Relaxed point defects in CoWRe2 (Cmcm)

Each is one defect in a periodic cell, named by the atoms that it adds and removes. Nearby atoms may have rearranged, and its site needn't be the most stable one. Unless it was free, the lattice is the bulk crystal's, which may come from another functional.

Cu in place of one W atom (Co12CuRe24W11, net moment 11.7 μB), relaxed in r2SCAN:
48
Lattice="-5.3843 0 -8.8164 2.6922 -4.6964 -8.8164 -5.3843 0 17.6327" pbc="T T T"
Re -1.34 -3.969 -12.158
Re -4.039 -3.966 -12.145
W -2.668 -3.129 -9.995
Re 1.352 -3.965 -7.724
Re -4.044 -3.887 -7.701
Re -1.367 -3.924 -7.712
Cu -5.384 -1.601 -7.714
Co -2.749 -1.537 -7.723
Co -5.386 -3.081 -5.548
Co 0.02 -3.135 -5.537
Re -4.073 -0.785 -5.534
W -2.662 -3.115 -5.439
W 0.006 -1.611 -3.408
Re -6.729 -3.966 -3.283
Re -4.047 -3.968 -3.322
Re -1.338 -3.968 -3.29
Co -2.692 -1.575 -3.306
W -5.39 -1.611 -3.204
W -2.723 -3.115 -1.173
Co -5.405 -3.135 -1.076
Co 0.002 -3.081 -1.064
Re -1.311 -0.785 -1.078
Re -6.734 -0.722 -1.065
Re -4.012 -0.748 -1.085
Re -6.737 -3.965 1.111
Re -4.018 -3.924 1.099
Re -1.34 -3.887 1.089
Co -8.077 -1.556 1.102
W -5.387 -1.586 1.089
Co -2.636 -1.537 1.111
W -8.08 -3.072 3.332
Co -5.403 -3.133 3.281
Re -4.02 -0.76 3.298
Re -1.316 -0.784 3.285
Re -6.71 -0.734 3.274
W -2.716 -3.129 3.382
Re -4.045 -3.969 5.546
Co -8.082 -1.578 5.517
W -5.384 -1.603 5.51
Co -2.687 -1.578 5.504
Co -5.365 -3.133 7.739
W -2.689 -3.072 7.689
Re -9.452 -0.784 7.735
Re -6.749 -0.76 7.723
Re -4.059 -0.734 7.747
W -5.381 -1.586 9.931
Re -6.756 -0.748 12.106
Re -4.035 -0.722 12.086

Cu in place of one Re atom (Co12CuRe23W12, net moment 11.2 μB), relaxed in r2SCAN:
48
Lattice="-5.3843 0 -8.8164 2.6922 -4.6964 -8.8164 -5.3843 0 17.6327" pbc="T T T"
Re -1.334 -3.952 -12.078
Re -4.029 -3.948 -12.145
W -2.695 -3.091 -9.935
Re -4.026 -3.959 -7.717
Re -1.336 -3.937 -7.723
Re 1.352 -3.917 -7.697
W -5.359 -1.604 -7.737
Co -2.754 -1.537 -7.71
Co -5.397 -3.123 -5.518
W -2.692 -3.097 -5.495
Co 0.01 -3.126 -5.507
Re -4.017 -0.735 -5.517
Re -6.72 -3.937 -3.35
Re -4.026 -3.947 -3.29
Re -1.338 -3.945 -3.301
W -5.373 -1.581 -3.323
Co -2.688 -1.561 -3.32
W 0.011 -1.584 -3.258
Co -5.4 -3.14 -1.073
W -2.687 -3.111 -1.077
Co -0.004 -3.127 -1.095
Re -4.048 -0.75 -1.087
Re -6.719 -0.738 -1.122
Re -1.35 -0.743 -1.088
Re -4.063 -3.95 1.096
Re -1.346 -3.95 1.11
Cu -6.702 -3.915 1.109
Co -8.086 -1.613 1.099
W -5.377 -1.597 1.124
Co -2.682 -1.56 1.104
W -8.035 -3.095 3.316
Co -5.402 -3.148 3.284
W -2.701 -3.106 3.285
Re -6.731 -0.731 3.321
Re -4.033 -0.736 3.291
Re -1.337 -0.749 3.296
Re -4.023 -3.946 5.525
Co -8.081 -1.566 5.514
W -5.377 -1.589 5.477
Co -2.685 -1.571 5.527
Co -5.379 -3.131 7.718
W -2.657 -3.105 7.727
Re -6.705 -0.753 7.689
Re -4.027 -0.762 7.713
Re -9.389 -0.724 7.722
W -5.4 -1.572 9.918
Re -4.039 -0.759 12.127
Re -6.71 -0.752 12.16

Cu in place of one Co atom (Co11CuRe24W12, net moment 10 μB), relaxed in r2SCAN:
48
Lattice="-5.3843 0 -8.8164 2.6922 -4.6964 -8.8164 -5.3843 0 17.6327" pbc="T T T"
Re -4.04 -3.952 -12.11
Re -1.343 -3.951 -12.125
W -2.683 -3.105 -9.919
Re 1.362 -3.958 -7.711
Re -4.022 -3.949 -7.712
Re -1.339 -3.943 -7.716
W -5.384 -1.605 -7.714
Co -2.705 -1.566 -7.724
Co -5.384 -3.126 -5.502
W -2.683 -3.103 -5.511
Co 0.006 -3.129 -5.519
Re -4.041 -0.755 -5.512
Re -6.729 -3.952 -3.318
Re -4.035 -3.946 -3.315
Re -1.349 -3.946 -3.297
W -5.384 -1.589 -3.297
Co -2.692 -1.569 -3.306
W 0 -1.589 -3.316
Co -5.39 -3.129 -1.093
W -2.701 -3.103 -1.101
Co 0 -3.126 -1.11
Re -1.343 -0.755 -1.101
Re -6.725 -0.742 -1.105
Re -4.036 -0.744 -1.102
Re -6.747 -3.958 1.098
Re -4.045 -3.943 1.104
Re -1.362 -3.949 1.1
Cu -8.077 -1.573 1.102
W -5.358 -1.577 1.102
Co -2.68 -1.566 1.112
W -8.076 -3.12 3.346
Co -5.39 -3.126 3.298
W -2.701 -3.105 3.307
Re -1.342 -0.755 3.304
Re -6.725 -0.741 3.319
Re -4.035 -0.743 3.302
Re -4.041 -3.951 5.513
Co -8.076 -1.566 5.522
W -5.384 -1.59 5.51
Co -2.693 -1.566 5.499
Co -5.379 -3.126 7.722
W -2.693 -3.12 7.674
Re -9.426 -0.755 7.716
Re -6.733 -0.743 7.718
Re -4.044 -0.741 7.702
W -5.411 -1.577 9.918
Re -6.733 -0.744 12.123
Re -4.043 -0.742 12.126
